Relaxed surfaces of RbNbSBr4 (P4/n)

Miller indices refer to the conventional cell with roughly a = 10.1 Å, c = 5.0 Å. A slab's termination, or an adsorbate's site, needn't be the most stable one. Unless it was free, the lattice is the bulk crystal's, which may come from another functional.

A (110) slab (32 Br, 8 Nb, 8 Rb and 8 S atoms), relaxed in r2SCAN with the first 20 atoms held:
56
Lattice="10.1692 0 0 0 14.2028 0 0 0 30.1028" pbc="T T F"
Br 2.649 4.944 12.797
Br 7.734 4.944 12.797
Br 2.435 12.045 12.797
Br 7.52 12.045 12.797
Br 2.435 1.296 13.659
Br 7.52 1.296 13.659
Br 2.649 8.397 13.659
Br 7.734 8.397 13.659
Rb 0 3.551 15.051
Rb 5.085 3.551 15.051
Rb 0 10.652 15.051
Rb 5.085 10.652 15.051
Br 2.435 5.805 16.444
Br 7.52 5.805 16.444
Br 2.649 12.907 16.444
Br 7.734 12.907 16.444
Br 2.649 2.158 17.306
Br 7.734 2.158 17.306
Br 2.435 9.259 17.306
Br 7.52 9.259 17.306
Br 7.649 5.797 9.343
Br 2.52 12.899 9.343
Br 2.651 5.843 9.362
Br 7.519 12.944 9.362
Br 2.855 2.095 10.179
Br 7.184 2.167 10.181
Br 7.314 9.196 10.179
Br 2.985 9.268 10.181
Rb 0.029 3.808 10.443
Rb 10.14 10.909 10.443
Nb 2.092 0.056 11.429
S 10.1 0.192 11.376
Nb 8.077 7.157 11.429
S 0.069 7.293 11.376
Nb 7.013 0.027 11.478
Nb 3.156 7.129 11.478
S 5.274 6.964 11.626
S 4.896 14.065 11.626
S 0.189 0.138 18.477
S 9.98 7.239 18.477
Nb 1.928 7.074 18.625
Nb 8.241 14.176 18.625
S 5.015 6.91 18.727
Nb 7.177 7.046 18.673
S 5.154 14.011 18.727
Nb 2.993 14.147 18.673
Rb 5.113 3.294 19.66
Rb 5.056 10.395 19.66
Br 2.1 4.934 19.922
Br 7.94 5.007 19.924
Br 8.07 12.036 19.922
Br 2.229 12.108 19.924
Br 7.735 1.259 20.741
Br 2.434 8.36 20.741
Br 2.564 1.304 20.76
Br 7.605 8.406 20.76

A (110) slab (16 Br, 4 Nb, 4 Rb and 4 S atoms), relaxed in r2SCAN with the first 8 atoms held:
28
Lattice="5.0846 0 0 0 14.2028 0 0 0 28.71" pbc="T T F"
Br 2.649 1.296 12.266
Br 2.435 8.397 12.266
Rb 0 3.551 13.659
Rb 0 10.652 13.659
Br 2.649 5.805 15.051
Br 2.435 12.907 15.051
Br 2.435 2.158 15.913
Br 2.649 9.259 15.913
Br 2.37 5.562 8.099
Br 2.715 12.663 8.099
Br 2.705 1.987 8.847
Br 2.38 9.089 8.847
Nb 1.948 6.984 10.053
Nb 3.137 14.086 10.053
S 4.884 6.966 10.177
S 0.201 14.067 10.177
Br 2.444 4.915 11.625
Br 2.64 12.016 11.625
S 0.121 7.014 17.198
Nb 3.044 7.061 17.193
S 4.963 14.116 17.198
Nb 2.04 14.163 17.193
Rb 5.02 3.199 18.091
Rb 0.064 10.301 18.091
Br 2.521 5.12 18.776
Br 2.564 12.221 18.776
Br 2.474 1.363 19.36
Br 2.61 8.464 19.36

A (211) slab (32 Br, 8 Nb, 8 Rb and 8 S atoms), relaxed in r2SCAN with the first 28 atoms held:
56
Lattice="11.2567 0 0 -4.5934 13.5342 0 0 0 31.2226" pbc="T T F"
Br 7.824 2.331 12.747
Br 0.483 13.31 12.857
S 2.201 10.128 12.978
Rb 4.423 3.459 13.087
Br 3.867 7.013 13.174
Nb 9.795 3.798 13.462
Br 0.926 4.714 13.568
Br -1.152 10.49 14.289
Nb 1.235 11.407 14.394
Br 7.163 8.191 14.682
Rb 6.607 11.746 14.77
S 8.829 5.077 14.878
Br 10.547 1.895 14.999
Br 3.206 12.874 15.109
Br 5.528 5.372 16.114
Br 2.78 2.817 16.224
S -0.096 13.169 16.344
Rb 2.127 6.5 16.453
Br 1.57 10.054 16.54
Nb 7.499 6.839 16.828
Br -1.371 7.755 16.934
Br -3.449 13.531 17.655
Nb 3.531 0.914 17.76
Br 4.866 11.232 18.048
Rb 8.903 1.253 18.136
S 6.533 8.118 18.244
Br 8.25 4.936 18.365
Br 5.502 2.381 18.475
Br 0.808 2.227 7.974
Br 6.155 12.666 8.83
Br 2.929 10.079 9.328
S 4.645 6.874 9.634
Nb 0.988 0.806 9.989
Br 3.349 1.68 10.27
Br 1.224 7.36 10.804
Nb 3.591 8.211 10.911
Rb 3.686 12.849 11.18
Br 9.453 5.098 11.313
S -0.228 1.83 11.441
Br -2.827 12.313 11.417
Rb -2.223 8.615 11.568
Br 5.526 9.801 11.71
Br 3.207 8.445 19.513
Rb -0.3 9.631 19.654
S 2.298 2.882 19.782
Br 0.303 5.933 19.805
Br -0.719 13.147 19.91
Rb 5.047 5.397 20.042
Nb 5.142 10.034 20.311
Br 7.509 10.886 20.419
Br 9.978 3.032 20.953
Nb 1.082 3.905 21.234
S 4.089 11.372 21.588
Br 5.804 8.167 21.894
Br 2.579 5.58 22.392
Br 1.262 2.484 23.248

A (001) slab (24 Br, 6 Nb, 6 Rb and 6 S atoms), relaxed in r2SCAN with the first 24 atoms held:
42
Lattice="10.0429 0 0 0 10.0429 0 0 0 30.9396" pbc="T T F"
Nb 7.532 7.532 12.36
Br 8.142 5.09 12.82
Br 5.09 6.923 12.82
Br 9.974 8.142 12.82
Br 6.923 9.974 12.82
Br 3.12 0.068 13.035
Br 0.068 1.901 13.035
Br 4.953 3.12 13.035
Br 1.901 4.953 13.035
Nb 2.511 2.511 13.495
S 7.532 7.532 15.306
Rb 7.532 2.511 15.47
Rb 2.511 7.532 15.47
S 2.511 2.511 15.634
Nb 7.532 7.532 17.445
Br 8.142 5.09 17.905
Br 5.09 6.923 17.905
Br 9.974 8.142 17.905
Br 6.923 9.974 17.905
Br 3.12 0.068 18.119
Br 0.068 1.901 18.119
Br 4.953 3.12 18.119
Br 1.901 4.953 18.119
Nb 2.511 2.511 18.58
Br 2.57 0.04 7.886
Br 0.04 2.451 7.886
Br 4.981 2.57 7.886
Br 2.451 4.981 7.886
Nb 2.511 2.511 8.478
S 7.532 7.532 10.222
Rb 7.532 2.511 10.423
Rb 2.511 7.532 10.423
S 2.511 2.511 10.607
S 7.532 7.532 20.332
Rb 7.532 2.511 20.517
Rb 2.511 7.532 20.517
S 2.511 2.511 20.718
Nb 7.532 7.532 22.462
Br 7.592 5.062 23.054
Br 5.062 7.473 23.054
Br 10.003 7.592 23.054
Br 7.473 10.003 23.054

A (121) slab (32 Br, 8 Nb, 8 Rb and 8 S atoms), relaxed in r2SCAN with the first 26 atoms held:
56
Lattice="11.2567 0 0 4.5934 13.5342 0 0 0 30.4056" pbc="T T F"
Br 12.957 5.124 12.357
S 13.536 8.607 12.57
Rb 11.313 1.938 12.678
Br 14.166 12.158 12.857
Nb 5.941 2.277 13.054
Br 5.632 9.874 13.063
Br 3.554 2.29 13.976
Nb 14.502 9.886 13.986
Br 6.277 0.005 14.182
Rb 9.13 10.226 14.361
S 6.907 3.557 14.47
Br 7.486 7.04 14.682
Br 10.209 4.756 14.888
Br 12.531 10.449 15.517
Br 3.997 8.165 15.723
S 4.576 11.648 15.936
Rb 2.353 4.979 16.044
Br 0.613 1.665 16.224
Nb 8.238 5.318 16.42
Br 7.929 12.915 16.429
Br 5.851 5.33 17.342
Nb 5.542 12.927 17.352
Br 8.574 3.046 17.548
Rb 11.427 13.267 17.727
S 9.204 6.598 17.836
Br 9.783 10.081 18.048
Br 9.592 12.12 7.841
Br 2.582 1.113 8.081
S 11.267 5.067 9.143
Br 11.704 8.672 9.056
Br 3.291 6.676 9.606
Nb 8.022 12.921 9.631
Nb 12.136 6.558 10.388
Rb 11.82 11.751 10.493
Br 5.706 12.709 10.589
Br 8.441 10.542 10.701
S 4.6 0.52 11.032
Rb 6.617 7.136 11.175
Br 5.232 3.942 11.298
Br 7.945 1.682 11.525
Br 10.162 7.256 11.903
Br 12.578 7.949 18.503
Br 14.795 13.522 18.881
Br 6.252 11.262 19.108
Rb 4.867 8.068 19.23
S 2.29 1.15 19.374
Br 3.042 4.663 19.705
Br 5.777 2.496 19.817
Rb 10.92 3.454 19.912
Nb 10.604 8.646 20.018
Nb 3.461 2.284 20.774
Br 8.193 8.529 20.8
Br 11.036 6.533 21.35
S 11.473 10.137 21.263
Br 4.308 0.558 22.325
Br 1.891 3.084 22.565
